Relaxed crystal structures

Cu3NbSe2S2 (Cmm2), relaxed in r2SCAN:
{"group": "Cmm2", "cell": {"a": 7.763, "b": 8.004, "c": 5.568}, "sites": [["Cu", "2a", 0, 0, 0], ["Cu", "4c", 0.25, 0.25, 0.4815], ["Nb", "2a", 0, 0, 0.4952], ["Se", "4d", 0.2585, 0, 0.7445], ["S", "4e", 0, 0.2344, 0.2519]]}
